Relaxed structures: Fm-3m Pt(110) on Ia-3 Sc2O3(110)

6 cells of Pt(110) on 1 of Sc2O3(110), with [1-10] along [1-1-1]; the film is strained by +2.1% and +2.1% in the plane and −2.0% along its normal. The learned potential PET-MAD placed the film on the substrate, for up to three pairs of terminations. DFT then relaxed up to 6 Å on each side of the interface, with the rest of the substrate held and the rest of the film rigid, and the same atoms of each slab alone.

The strained slab of Fm-3m Pt(110) alone (Pt54), relaxed in r2SCAN+rVV10:
54
Lattice="8.5228 0 0 -2.8409 8.0354 0 0 0 24" pbc="T T F"
Pt -0.431 3.698 6.733
Pt 2.41 3.698 6.733
Pt 5.251 3.698 6.733
Pt -0.431 7.716 6.733
Pt 2.41 7.716 6.733
Pt 5.251 7.716 6.733
Pt 0.986 1.689 7.826
Pt 3.827 1.689 7.826
Pt 6.668 1.689 7.826
Pt -1.855 5.707 7.826
Pt 0.986 5.707 7.826
Pt 3.827 5.707 7.826
Pt -0.444 3.696 9.348
Pt 2.397 3.696 9.348
Pt 5.238 3.696 9.348
Pt -0.444 7.713 9.348
Pt 2.397 7.713 9.348
Pt 5.238 7.713 9.348
Pt 0.974 1.686 10.641
Pt 3.815 1.686 10.641
Pt 6.656 1.686 10.641
Pt -1.867 5.704 10.641
Pt 0.974 5.704 10.641
Pt 3.815 5.704 10.641
Pt -0.446 3.695 12.013
Pt 2.395 3.695 12.013
Pt 5.236 3.695 12.013
Pt -0.446 7.713 12.013
Pt 2.395 7.713 12.013
Pt 5.236 7.713 12.013
Pt 0.977 1.688 13.345
Pt 3.818 1.688 13.345
Pt 6.659 1.688 13.345
Pt -1.864 5.706 13.345
Pt 0.977 5.706 13.345
Pt 3.818 5.706 13.345
Pt -0.441 3.699 14.68
Pt 2.4 3.699 14.68
Pt 5.241 3.699 14.68
Pt -0.441 7.716 14.68
Pt 2.4 7.716 14.68
Pt 5.241 7.716 14.68
Pt 0.985 1.689 16.191
Pt 3.826 1.689 16.191
Pt 6.667 1.689 16.191
Pt -1.855 5.707 16.191
Pt 0.985 5.707 16.191
Pt 3.826 5.707 16.191
Pt -0.432 3.698 17.292
Pt 2.409 3.698 17.292
Pt 5.25 3.698 17.292
Pt -0.432 7.716 17.292
Pt 2.409 7.716 17.292
Pt 5.25 7.716 17.292

The interface (O72Pt54Sc48), relaxed in r2SCAN+rVV10:
174
Lattice="8.5228 0 0 -2.8409 8.0354 0 0 0 46.08" pbc="T T F"
O 0.885 1.275 7.106
O 0.315 6.831 7.101
O 5.252 0.991 7.191
Sc 4.626 2.942 7.222
O 3.568 4.7 7.264
Sc 7.327 1.28 7.407
O 6.525 3.292 7.419
Sc 1.642 5.369 7.384
O 4.826 7.355 7.463
Sc -1.615 7.319 7.551
Sc 4.08 0.155 8.605
O 0.819 4.048 8.586
O 3.53 2.274 8.745
Sc 4.32 6.022 8.845
Sc 1.431 2.044 8.909
O 6.374 5.714 8.895
O 2.201 6.366 9.012
Sc -1.215 3.912 9.206
O 2.016 0.049 9.265
O -0.637 1.825 9.275
O 4.854 0.717 10.507
Sc 1.647 4.875 10.477
O 4.861 7.302 10.524
O 3.778 4.79 10.594
Sc 4.061 2.735 10.72
Sc -1.639 6.75 10.695
O 6.09 3.157 10.777
Sc 6.887 1.134 10.944
O 1.902 2.85 10.853
O -0.4 5.02 10.852
O -0.671 7.935 12.089
O 1.902 5.987 12.163
Sc 4.059 6.17 12.163
O -0.413 2.155 12.337
Sc 4.261 0 12.411
Sc -1.421 4.018 12.411
O 6.095 5.88 12.485
O 6.353 0.101 12.733
Sc 1.623 1.865 12.659
O 3.78 2.048 12.659
Sc -1.218 6.888 13.902
O 6.095 3.023 13.987
O 3.78 5.217 13.992
O -0.413 4.885 14.061
Sc 7.305 1.291 14.151
O 1.902 3.248 14.241
Sc 1.623 5.309 14.151
O 0.818 0.727 14.314
O 0.818 7.311 14.309
Sc 4.059 3.157 14.399
Sc 6.9 4.161 15.642
O -2.17 6.255 15.642
O 3.659 8.032 15.568
O 3.512 1.679 15.817
Sc 1.421 2.009 15.89
Sc 4.261 6.027 15.89
O -0.671 2.338 15.964
O 2.17 5.798 16.139
Sc 1.623 7.892 16.139
O 4.864 4.021 16.213
Sc 7.305 0.861 17.382
O 0.939 0.77 17.54
O 2.023 3.291 17.467
O -0.818 4.742 17.472
Sc 4.059 2.727 17.63
Sc -1.623 6.744 17.63
O 0.413 7.168 17.72
O 5.269 0.995 17.794
O 4.743 6.836 17.789
Sc 1.218 5.165 17.878
O 5.01 3.917 19.048
O 7.584 1.969 19.122
Sc 1.218 2.152 19.122
O 2.428 6.173 19.296
Sc 4.261 0 19.37
O 3.254 1.862 19.444
Sc -1.421 4.018 19.37
Sc 4.464 5.883 19.618
O -1.902 6.066 19.618
O 0.671 4.119 19.692
Sc 4.464 2.87 20.861
O 0.413 7.04 20.946
O 5.269 0.867 21.02
O 0.939 1.2 20.951
Sc 7.305 1.291 21.11
Sc 1.623 5.309 21.11
O 4.743 7.266 21.2
O 6.5 3.294 21.268
O 3.659 4.745 21.273
Sc -1.623 7.174 21.358
O 0.789 4.035 22.511
Sc 4.042 0.149 22.592
O 3.514 2.24 22.584
Sc 1.419 2.013 22.8
O 6.347 5.689 22.79
Sc 4.256 6.033 22.834
O 2.173 6.369 22.899
O 7.848 1.786 23.106
Sc -1.212 3.865 23.09
O -0.846 8.031 23.146
Sc 1.647 4.907 24.324
O 4.849 0.748 24.41
O 3.779 4.801 24.452
O 4.842 7.328 24.467
O 1.905 2.846 24.649
Sc 4.072 2.767 24.574
Sc -1.643 6.708 24.614
O 6.14 3.142 24.745
O -0.406 4.979 24.788
Sc 6.869 1.169 24.876
O -0.676 7.926 25.856
O 1.948 6.076 25.951
Sc 4.001 6.258 26.04
Sc 1.657 1.732 26.29
O -0.35 2.139 26.301
Sc -1.312 4.01 26.312
O 5.933 5.611 26.277
Sc 1.352 7.985 26.261
O 3.684 2.073 26.473
O 6.224 0.209 26.615
Pt 5.922 1.31 28.383
Pt -0.013 1.556 28.403
Pt 0.11 5.507 28.412
Pt 5.877 5.649 28.36
Pt 3.237 1.65 28.483
Pt 2.877 5.484 28.467
Pt -1.253 7.678 29.51
Pt 1.506 3.467 29.579
Pt 7.185 3.556 29.58
Pt 4.453 3.664 29.638
Pt 4.372 7.444 29.693
Pt 1.501 7.498 29.65
Pt 0.069 1.508 30.986
Pt 2.942 1.549 31.011
Pt 5.773 1.572 30.992
Pt 5.836 5.588 30.969
Pt 0.095 5.545 31.076
Pt 2.9 5.529 31.106
Pt 1.491 3.508 32.373
Pt 7.175 3.548 32.37
Pt 4.349 3.55 32.392
Pt -1.342 7.575 32.355
Pt 1.512 7.599 32.399
Pt 4.347 7.564 32.402
Pt 0.084 1.54 33.742
Pt 2.925 1.54 33.742
Pt 5.766 1.54 33.742
Pt 0.084 5.558 33.742
Pt 2.925 5.558 33.742
Pt 5.766 5.558 33.742
Pt 1.507 3.551 35.073
Pt 4.348 3.551 35.073
Pt 7.189 3.551 35.073
Pt -1.334 7.569 35.073
Pt 1.507 7.569 35.073
Pt 4.348 7.569 35.073
Pt 0.088 1.544 36.409
Pt 2.929 1.544 36.409
Pt 5.77 1.544 36.409
Pt 0.089 5.562 36.409
Pt 2.929 5.562 36.409
Pt 5.77 5.562 36.409
Pt 1.515 3.552 37.919
Pt 4.356 3.552 37.919
Pt 7.197 3.552 37.919
Pt -1.326 7.57 37.919
Pt 1.515 7.57 37.919
Pt 4.356 7.57 37.919
Pt 0.098 1.543 39.02
Pt 2.939 1.543 39.02
Pt 5.78 1.543 39.02
Pt 0.098 5.561 39.02
Pt 2.939 5.561 39.02
Pt 5.78 5.561 39.02
